Relaxed structures: Fm-3m KCl(100) on I4/mmm Ba2HfS4(001)

5 cells of KCl(100) on 4 of Ba2HfS4(001), with [031] along [010]; the film is strained by −0.2% and −0.2% in the plane and +0.3% along its normal. The learned potential PET-MAD placed the film on the substrate, for up to three pairs of terminations. DFT then relaxed up to 6 Å on each side of the interface, with the rest of the substrate held and the rest of the film rigid, and the same atoms of each slab alone.

The interface (24 Ba, 30 Cl, 12 Hf, 30 K and 48 S atoms), relaxed in r2SCAN+rVV10:
144
Lattice="9.8442 0 0 0 9.8442 0 0 0 53.76" pbc="T T F"
S 4.919 4.919 7.181
S 9.841 4.919 7.181
S 4.919 9.841 7.181
S 9.841 9.841 7.181
Ba 2.464 2.459 7.6
Ba 7.386 2.459 7.6
Ba 2.464 7.381 7.6
Ba 7.386 7.381 7.6
S 0.004 2.459 9.741
S 4.926 2.459 9.741
Hf 0.001 4.92 9.7
S 2.462 4.919 9.741
Hf 4.923 4.92 9.7
S 7.384 4.919 9.741
S 0.004 7.381 9.741
S 4.926 7.381 9.741
Hf 0.001 9.842 9.7
S 2.462 9.841 9.741
Hf 4.923 9.842 9.7
S 7.384 9.841 9.741
Ba 2.461 2.461 11.975
Ba 7.383 2.461 11.975
Ba 2.461 7.383 11.975
Ba 7.383 7.383 11.975
S 0 0 12.293
S 4.922 0 12.293
S 0 4.922 12.293
S 4.922 4.922 12.293
S 2.461 2.461 15.049
S 7.383 2.461 15.049
S 2.461 7.383 15.049
S 7.383 7.383 15.049
Ba 0 0 15.368
Ba 4.922 0 15.368
Ba 0 4.922 15.368
Ba 4.922 4.922 15.368
S 2.461 0 17.606
S 7.383 0 17.606
S 0 2.461 17.606
Hf 2.461 2.461 17.606
S 4.922 2.461 17.606
Hf 7.383 2.461 17.606
S 2.461 4.922 17.606
S 7.383 4.922 17.606
S 0 7.383 17.606
Hf 2.461 7.383 17.606
S 4.922 7.383 17.606
Hf 7.383 7.383 17.606
Ba 0 0 19.843
Ba 4.922 0 19.843
Ba 0 4.922 19.843
Ba 4.922 4.922 19.843
S 2.461 2.461 20.162
S 7.383 2.461 20.162
S 2.461 7.383 20.162
S 7.383 7.383 20.162
S 0 0 22.918
S 4.922 0 22.918
S 0 4.922 22.918
S 4.922 4.922 22.918
Ba 2.461 2.461 23.236
Ba 7.383 2.461 23.236
Ba 2.461 7.383 23.236
Ba 7.383 7.383 23.236
Hf 0.014 0.013 25.441
S 4.98 2.453 25.444
S 2.442 4.894 25.419
Hf 4.943 0.004 25.502
S 2.477 0.063 25.478
S 9.782 2.471 25.457
Hf 9.841 4.933 25.488
S 0.068 7.395 25.467
S 7.401 9.779 25.454
Hf 4.9 4.915 25.552
S 7.374 4.975 25.57
S 4.894 7.383 25.559
Ba 7.362 2.304 27.659
Ba 2.311 2.539 27.65
Ba 7.636 7.39 27.723
Ba 2.498 7.578 27.69
S 0.009 0.024 27.975
S 0.05 4.949 28.05
S 5.001 0.059 28.061
S 4.697 4.77 28.052
Cl 7.384 1.519 30.85
K 4.577 2.433 30.836
Cl 8.73 7.344 30.811
Cl 2.897 8.607 30.827
Cl 1.585 2.855 30.876
K 0.246 0.148 30.996
K 8.506 4.37 30.976
K 2.546 5.674 30.952
K 5.897 8.428 31.024
Cl 5.56 5.325 31.34
Cl 4.292 2.132 33.99
Cl 2.237 6.041 34.038
K 9.107 7.127 33.994
K 3.199 9.011 34.012
Cl 0.294 0.19 34.11
K 7.243 1.26 34.057
K 1.357 3.083 34.069
Cl 8.298 4.156 34.101
Cl 6.176 8.195 34.114
K 5.289 5.151 34.206
K 0.313 0.197 37.197
Cl 7.204 1.182 37.197
K 4.251 2.166 37.197
Cl 1.298 3.15 37.197
K 8.188 4.135 37.197
Cl 5.235 5.119 37.197
K 2.282 6.104 37.197
Cl 9.173 7.088 37.197
K 6.22 8.073 37.197
Cl 3.266 9.057 37.197
Cl 0.313 0.197 40.327
K 7.204 1.182 40.327
Cl 4.251 2.166 40.327
K 1.298 3.15 40.327
Cl 8.188 4.135 40.327
K 5.235 5.119 40.327
Cl 2.282 6.104 40.327
K 9.173 7.088 40.327
Cl 6.22 8.073 40.327
K 3.266 9.057 40.327
K 0.325 0.204 43.458
Cl 7.201 1.179 43.458
K 4.263 2.173 43.458
Cl 1.294 3.148 43.458
K 8.201 4.142 43.458
Cl 5.232 5.117 43.458
K 2.294 6.111 43.458
Cl 9.17 7.086 43.458
K 6.232 8.08 43.458
Cl 3.263 9.055 43.458
Cl 0.314 0.194 46.583
K 7.206 1.18 46.565
Cl 4.252 2.162 46.583
K 1.3 3.149 46.565
Cl 8.19 4.131 46.583
K 5.237 5.118 46.565
Cl 2.283 6.1 46.583
K 9.175 7.087 46.565
Cl 6.221 8.069 46.583
K 3.268 9.056 46.565

The strained slab of Fm-3m KCl(100) alone (30 Cl and 30 K atoms), relaxed in r2SCAN+rVV10:
60
Lattice="9.8442 0 0 0 9.8442 0 0 0 28.8" pbc="T T F"
K 0.324 0.189 6.609
Cl 7.213 1.171 6.585
K 4.269 2.152 6.614
Cl 1.306 3.138 6.585
K 8.195 4.127 6.61
Cl 5.241 5.109 6.584
K 2.291 6.095 6.614
Cl 9.179 7.076 6.584
K 6.23 8.059 6.613
Cl 3.273 9.045 6.588
Cl 0.312 0.179 9.704
K 7.204 1.161 9.705
Cl 4.252 2.152 9.707
K 1.299 3.134 9.703
Cl 8.186 4.119 9.705
K 5.235 5.106 9.701
Cl 2.28 6.089 9.706
K 9.175 7.069 9.703
Cl 6.219 8.056 9.707
K 3.268 9.039 9.703
K 0.305 0.188 12.83
Cl 7.196 1.172 12.83
K 4.243 2.157 12.83
Cl 1.29 3.141 12.83
K 8.181 4.125 12.83
Cl 5.227 5.11 12.83
K 2.274 6.094 12.83
Cl 9.165 7.079 12.83
K 6.212 8.063 12.83
Cl 3.259 9.048 12.83
Cl 0.305 0.188 15.96
K 7.196 1.172 15.96
Cl 4.243 2.157 15.96
K 1.29 3.141 15.96
Cl 8.181 4.125 15.96
K 5.227 5.11 15.96
Cl 2.274 6.094 15.96
K 9.165 7.079 15.96
Cl 6.212 8.063 15.96
K 3.259 9.048 15.96
K 0.318 0.195 19.092
Cl 7.193 1.17 19.091
K 4.255 2.164 19.092
Cl 1.286 3.139 19.091
K 8.193 4.133 19.092
Cl 5.224 5.108 19.091
K 2.287 6.101 19.092
Cl 9.162 7.076 19.091
K 6.224 8.07 19.092
Cl 3.255 9.045 19.091
Cl 0.306 0.184 22.216
K 7.198 1.171 22.199
Cl 4.244 2.153 22.216
K 1.292 3.14 22.199
Cl 8.182 4.122 22.216
K 5.229 5.109 22.199
Cl 2.275 6.09 22.216
K 9.167 7.077 22.199
Cl 6.213 8.059 22.216
K 3.261 9.046 22.199
